Relaxed surfaces of Bi4Au2O9 (P-421c)

Miller indices refer to the conventional cell with roughly a = 8.7 Å, c = 5.9 Å. A slab's termination, or an adsorbate's site, needn't be the most stable one. Unless it was free, the lattice is the bulk crystal's, which may come from another functional.

A (001) slab (8 Au, 16 Bi and 36 O atoms), relaxed in r2SCAN:
60
Lattice="8.7027 0 0 0 8.7027 0 0 0 26.1972" pbc="T T F"
Bi 1.24 1.466 7.429
Bi 7.463 7.237 7.429
O 8.069 2.474 8.007
O 0.634 6.229 8.007
O 1.769 3.426 8.132
Au 0 4.351 8.065
O 6.934 5.277 8.132
O 0 0 8.43
Au 4.351 0 8.983
O 2.519 0.807 9.101
O 5.217 1.797 9.095
O 3.486 6.905 9.095
O 6.183 7.895 9.101
Bi 7.162 1.453 9.861
Bi 1.54 7.25 9.861
Bi 2.984 3.051 10.263
Bi 5.719 5.652 10.263
O 6.889 3.509 10.988
O 1.814 5.194 10.988
O 0.987 2.611 11.129
Au 0 4.351 11.102
O 7.716 6.091 11.129
O 4.351 4.351 11.604
Au 4.351 0 12.064
O 6.122 0.935 12.074
O 2.581 7.768 12.074
O 3.575 1.833 12.174
O 5.128 6.869 12.174
Bi 5.668 2.898 12.931
Bi 3.034 5.804 12.931
Bi 1.317 1.453 13.266
Bi 7.386 7.25 13.266
O 7.926 2.518 14.023
O 0.776 6.185 14.023
O 1.771 3.417 14.123
Au 0 4.351 14.134
O 6.932 5.286 14.123
O 0 0 14.594
Au 4.351 0 15.095
O 5.338 1.74 15.068
O 3.365 6.963 15.068
O 2.537 0.843 15.209
O 6.165 7.86 15.209
Bi 7.336 1.301 15.934
Bi 1.367 7.402 15.934
Bi 2.811 2.898 16.336
Bi 5.892 5.805 16.336
O 0.865 2.554 17.102
O 6.871 3.544 17.096
O 1.832 5.159 17.096
O 7.838 6.149 17.102
Au 0 4.351 17.214
O 4.351 4.351 17.767
Au 4.351 0 18.132
O 6.12 0.925 18.065
O 2.583 7.777 18.065
O 3.717 1.877 18.19
O 4.985 6.825 18.19
Bi 5.591 2.886 18.768
Bi 3.112 5.817 18.768

A (102) slab (16 Au, 32 Bi and 72 O atoms), relaxed in r2SCAN:
120
Lattice="8.7027 0 0 0 18.4486 0 0 0 26.0213" pbc="T T F"
Bi 5.471 13.692 7.373
Bi 7.218 2.761 7.894
O 4.37 15.371 7.93
O 7.742 17.216 7.915
O 6.878 7.177 8.307
O 0.743 8.077 8.286
O 3.718 12.795 8.315
O 5.282 3.458 8.54
Au 8.655 6.267 8.502
Bi 7.46 9.18 8.503
Au 8.665 15.512 8.453
O 1.755 16.33 8.463
Bi 1.431 0.157 8.641
O 6.192 12.016 8.672
O 2.452 2.417 8.828
O 6.807 14.807 8.794
O 1.743 5.465 8.877
Bi 5.869 16.991 8.873
O 6.159 1.039 9.026
Au 4.3 1.774 8.981
O 7.75 4.558 9.014
Au 4.472 11.071 8.978
O 0.873 13.862 9.08
Bi 2.865 7.981 9.18
O 8.577 2.008 9.298
O 5.374 9.344 9.441
O 2.753 10.134 9.435
O 3.44 0.04 9.454
Bi 2.833 14.621 9.523
Bi 5.656 5.322 9.996
Bi 1.454 3.795 10.164
O 7.79 8.996 10.634
Bi 7.337 13.068 10.578
O 0.693 18.323 10.687
O 4.272 7.181 10.84
O 6.864 17.35 10.928
Bi 7.365 1.095 11.073
O 3.482 4.53 11.146
O 1.844 7.982 11.128
Au 8.688 7.306 11.308
O 5.36 13.788 11.26
Au 8.688 16.537 11.285
O 6.136 3.768 11.484
Bi 1.567 10.693 11.493
O 2.566 12.777 11.549
O 6.824 6.663 11.624
Bi 5.716 8.758 11.601
O 1.779 15.74 11.655
Au 4.372 2.872 11.853
Au 4.428 12.129 11.868
O 0.844 5.659 12.021
O 6.261 11.363 11.975
O 7.95 14.851 12.04
Bi 3.113 18.294 12.134
O 5.184 1.11 12.326
O 2.636 1.99 12.26
O 0.049 12.258 12.297
Bi 2.889 6.302 12.544
O 3.501 10.465 12.52
Bi 5.724 15.521 12.957
Bi 1.372 14.129 13.064
O 7.852 0.736 13.501
Bi 7.241 4.899 13.477
O 0.832 10.091 13.696
O 4.401 17.392 13.724
O 6.988 9.211 13.761
Bi 7.464 11.356 13.888
O 5.196 5.542 14
O 3.599 14.798 13.982
O 1.909 18.287 14.046
Au 0.02 8.329 14.168
Au 0.076 17.521 14.154
Bi 1.364 2.443 14.42
O 2.473 4.538 14.397
O 6.13 13.91 14.366
Bi 5.919 0.508 14.528
O 1.785 7.433 14.537
O 6.917 16.872 14.472
Au 4.337 3.895 14.714
Au 4.336 13.113 14.736
O 1.008 15.862 14.761
O 6.196 3.219 14.893
O 7.833 6.671 14.875
Bi 3.014 10.106 14.949
O 2.512 12.3 15.094
O 8.624 4.02 15.181
O 5.044 11.327 15.334
O 3.438 2.205 15.387
Bi 2.986 16.581 15.443
Bi 5.805 7.406 15.857
Bi 1.304 5.879 16.025
Bi 7.185 15.028 16.498
O 7.104 1.067 16.587
O 1.022 1.857 16.58
O 7.792 11.161 16.567
O 4.226 9.193 16.724
Bi 7.217 3.22 16.841
O 5.224 15.788 16.941
Au 0.121 0.13 17.043
O 3.399 6.643 17.007
Au 8.652 9.427 17.04
O 1.808 10.162 16.995
O 6.094 5.736 17.144
Bi 1.517 12.659 17.148
O 6.804 8.785 17.193
O 2.456 14.843 17.227
O 1.841 17.634 17.35
Bi 5.782 11.044 17.38
Bi 3.109 2.021 17.518
Au 4.304 4.934 17.519
O 0.931 7.743 17.481
O 6.106 13.319 17.558
Au 4.314 14.138 17.569
O 5.095 3.124 17.735
O 2.527 4.024 17.715
O 8.07 16.854 17.706
Bi 2.866 8.44 18.127
O 3.39 12.434 18.106
O 0.018 14.279 18.091
Bi 1.12 15.957 18.649
